Relaxed point defects in CsGaSe2 (C2/c)

Each is one defect in a periodic cell, named by the atoms that it adds and removes. Nearby atoms may have rearranged, and its site needn't be the most stable one. Unless it was free, the lattice is the bulk crystal's, which may come from another functional.

Zn in place of one Ga atom (Cs12Ga11Se24Zn, charge +1), loosely relaxed in r2SCAN:
48
Lattice="0 -12.6952 0 1.0652 -6.3476 -11.3669 11.6395 -6.3476 0.0139" pbc="T T T"
Se 9.984 -17.725 -10.932
Se 6.197 -11.421 -10.711
Se 1.524 -17.785 -10.493
Ga 8.185 -19.085 -10.06
Cs 8.052 -14.571 -10.005
Cs 12.096 -20.585 -9.923
Zn 12.085 -13.814 -9.936
Cs 4.497 -8.224 -9.881
Ga 4.354 -12.733 -9.82
Se 11.007 -11.425 -9.378
Se 6.352 -17.757 -9.166
Se 2.57 -11.36 -8.938
Se 8.712 -20.389 -8.084
Se 4.879 -14 -7.825
Se 1.247 -8.016 -7.818
Ga 6.936 -18.999 -7.166
Ga 11.262 -12.733 -7.182
Cs 10.748 -17.258 -6.995
Cs 3.17 -17.21 -7.047
Cs 6.738 -10.822 -7.027
Ga 3.074 -12.636 -6.933
Se 9.128 -13.69 -6.619
Se 5.126 -7.604 -6.218
Se 1.311 -13.998 -5.997
Se 7.51 -17.678 -5.217
Se 11.619 -11.375 -5.229
Se 3.603 -11.332 -4.95
Ga 9.68 -12.638 -4.477
Cs 9.565 -8.145 -4.411
Cs 5.761 -14.467 -4.264
Ga 5.731 -6.323 -4.259
Cs 1.915 -8.148 -4.103
Ga 1.789 -12.642 -4.04
Se 7.88 -11.317 -3.549
Se 11.499 -17.713 -3.265
Se 3.966 -4.97 -3.291
Se 10.148 -14.012 -2.531
Se 6.33 -7.617 -2.308
Se 2.328 -13.705 -1.902
Ga 8.403 -12.64 -1.576
Cs 8.288 -17.216 -1.464
Cs 4.716 -10.828 -1.478
Cs 0.708 -4.564 -1.528
Ga 0.205 -12.73 -1.332
Ga 4.536 -6.303 -1.349
Se 6.588 -13.994 -0.692
Se 10.21 -8.005 -0.702
Se 2.751 -7.682 -0.432

Zn in place of one Ga atom (Cs12Ga11Se24Zn, atomic moments summing to 0.6 μB), loosely relaxed in r2SCAN:
48
Lattice="0 -12.6952 0 1.0652 -6.3476 -11.3669 11.6395 -6.3476 0.0139" pbc="T T T"
Se 1.982 -17.732 -10.755
Se 9.989 -17.733 -10.843
Se 6.165 -11.387 -10.773
Ga 8.182 -19.091 -9.983
Cs 8.208 -14.484 -9.969
Cs 12.094 -20.713 -9.931
Zn 12.086 -13.239 -9.933
Ga 4.356 -12.745 -9.897
Cs 4.343 -8.135 -9.918
Se 6.388 -17.714 -9.101
Se 10.566 -11.373 -9.118
Se 2.568 -11.369 -9.027
Se 8.724 -20.387 -8.012
Se 4.908 -14.03 -7.924
Se 1.078 -7.875 -7.836
Ga 6.952 -18.99 -7.119
Cs 3.058 -17.274 -7.127
Cs 10.791 -17.284 -7.056
Ga 11.017 -12.694 -7.117
Cs 6.906 -10.874 -7.087
Ga 3.107 -12.659 -7.047
Se 9.034 -13.89 -6.359
Se 1.315 -14.02 -6.161
Se 5.145 -7.628 -6.225
Se 7.535 -17.695 -5.155
Se 3.671 -11.373 -5.074
Se 11.483 -11.39 -5.121
Cs 5.747 -14.465 -4.255
Ga 9.618 -12.704 -4.325
Cs 9.598 -8.148 -4.325
Ga 5.733 -6.344 -4.259
Ga 1.849 -12.706 -4.19
Cs 1.887 -8.149 -4.188
Se 11.642 -17.719 -3.369
Se 7.818 -11.352 -3.426
Se 3.951 -4.98 -3.349
Se 10.14 -14.04 -2.365
Se 6.305 -7.65 -2.303
Se 2.417 -13.912 -2.166
Ga 8.37 -12.659 -1.462
Cs 0.664 -4.591 -1.463
Cs 8.397 -17.277 -1.388
Ga 0.453 -12.693 -1.395
Cs 4.54 -10.878 -1.423
Ga 4.52 -6.296 -1.395
Se 10.378 -7.859 -0.683
Se 6.552 -14.011 -0.596
Se 2.731 -7.675 -0.508

Zn in place of one Ga atom (Cs32Ga31Se64Zn, charge -1), relaxed in r2SCAN:
128
Lattice="4.945 -12.6952 -11.3623 4.945 12.6952 -11.3623 17.9918 0 -5.6626" pbc="T T T"
Se 25.466 1.326 -26.095
Ga 18.274 0.049 -24.129
Cs 22.16 1.763 -24.085
Se 16.463 -1.311 -23.275
Se 24.234 -1.325 -23.265
Se 22.708 -5.013 -22.154
Se 18.837 1.322 -22.149
Cs 13.144 -1.77 -21.319
Ga 9.276 -0.035 -21.3
Ga 17.028 -0.038 -21.295
Cs 17.038 4.537 -21.277
Ga 20.909 6.303 -21.29
Cs 20.946 -1.75 -21.222
Se 19.098 -5.03 -20.426
Se 15.209 1.315 -20.442
Se 23.008 1.33 -20.427
Se 21.474 -7.673 -19.323
Se 9.846 -1.323 -19.334
Se 17.585 -1.321 -19.322
Se 13.721 5.015 -19.323
Se 21.468 5.015 -19.32
Ga 11.912 -6.314 -18.459
Ga 19.67 -6.312 -18.454
Cs 8.041 -4.553 -18.468
Ga 8.041 0.038 -18.459
Ga 15.779 0.039 -18.463
Cs 11.899 1.769 -18.456
Ga 19.672 6.385 -18.452
Cs 15.795 -4.541 -18.436
Cs 23.55 -4.497 -18.448
Cs 23.547 8.141 -18.437
Cs 19.778 1.715 -18.35
Se 17.867 -7.676 -17.582
Se 21.762 -1.372 -17.648
Se 13.964 -1.314 -17.6
Se 10.11 5.024 -17.587
Se 17.873 5.025 -17.575
Se 21.745 11.372 -17.566
Se 12.474 -5.023 -16.487
Se 20.247 -5.041 -16.479
Se 8.613 1.324 -16.501
Se 16.347 1.321 -16.495
Se 12.49 7.663 -16.486
Se 20.245 7.674 -16.484
Cs 14.553 -8.155 -15.631
Ga 10.675 -6.394 -15.62
Ga 18.442 -6.393 -15.607
Cs 10.639 -1.762 -15.594
Cs 18.59 -1.727 -15.618
Ga 6.8 -0.037 -15.614
Ga 14.545 -0.039 -15.623
Cs 6.804 4.532 -15.611
Cs 14.564 4.547 -15.603
Ga 10.678 6.312 -15.618
Ga 18.44 6.32 -15.608
Cs 18.447 10.929 -15.593
Se 8.872 -5.037 -14.751
Se 8.884 7.687 -14.751
Se 12.76 -11.367 -14.745
Se 16.654 -5.013 -14.734
Se 12.741 1.313 -14.74
Se 20.475 1.336 -14.695
Se 16.633 7.684 -14.743
Se 7.385 -1.329 -13.674
Se 15.125 -1.326 -13.657
Se 11.25 -7.673 -13.644
Se 19.002 -7.682 -13.635
Se 11.236 5.028 -13.643
Se 19.01 5.049 -13.632
Se 15.135 11.388 -13.636
Cs 9.429 -10.937 -12.826
Ga 9.442 -6.315 -12.775
Ga 17.207 -6.31 -12.766
Cs 13.32 -4.552 -12.776
Ga 13.325 0.028 -12.771
Ga 21.097 0.016 -12.809
Cs 17.299 1.753 -12.812
Ga 9.444 6.408 -12.774
Ga 17.205 6.401 -12.767
Cs 13.323 8.16 -12.774
Ga 5.553 0.025 -12.741
Cs 9.348 1.755 -12.74
Se 7.646 -7.684 -11.906
Se 15.394 -7.668 -11.906
Se 11.519 -1.326 -11.894
Se 19.259 -1.333 -11.88
Se 15.408 5.024 -11.904
Se 7.639 5.051 -11.913
Se 6.178 1.339 -10.852
Se 6.129 -11.374 -10.816
Se 9.998 -5.019 -10.807
Se 17.774 -5.037 -10.788
Se 13.905 1.311 -10.801
Se 10.017 7.681 -10.794
Cs 16.006 -1.764 -9.951
Cs 4.328 -8.139 -9.943
Ga 8.207 -6.395 -9.934
Cs 8.058 -1.729 -9.932
Zn 4.332 -0.067 -9.944
Ga 12.095 -0.041 -9.928
Ga 19.842 -0.043 -9.939
Cs 4.327 4.445 -9.944
Cs 12.08 4.544 -9.942
Cs 19.844 4.528 -9.933
Ga 8.208 6.315 -9.933
Ga 15.964 6.311 -9.931
Se 6.4 -5.041 -9.069
Se 14.165 -5.021 -9.062
Se 10.294 1.321 -9.058
Se 6.401 7.672 -9.065
Se 18.031 1.319 -9.049
Se 12.673 -1.316 -7.95
Se 8.768 5.019 -7.967
Se 4.888 -1.378 -7.903
Cs 6.863 1.716 -7.194
Ga 6.971 -6.315 -7.095
Cs 3.095 -4.498 -7.099
Cs 10.843 -4.54 -7.107
Ga 10.861 0.042 -7.089
Ga 18.602 0.033 -7.09
Cs 14.744 1.768 -7.089
Se 9.056 -1.312 -6.221
Se 5.167 5.017 -6.228
Se 3.637 1.322 -5.122
Se 11.437 1.321 -5.112
Cs 5.703 -1.75 -4.324
Ga 9.62 -0.028 -4.251
Se 2.406 -1.332 -2.287
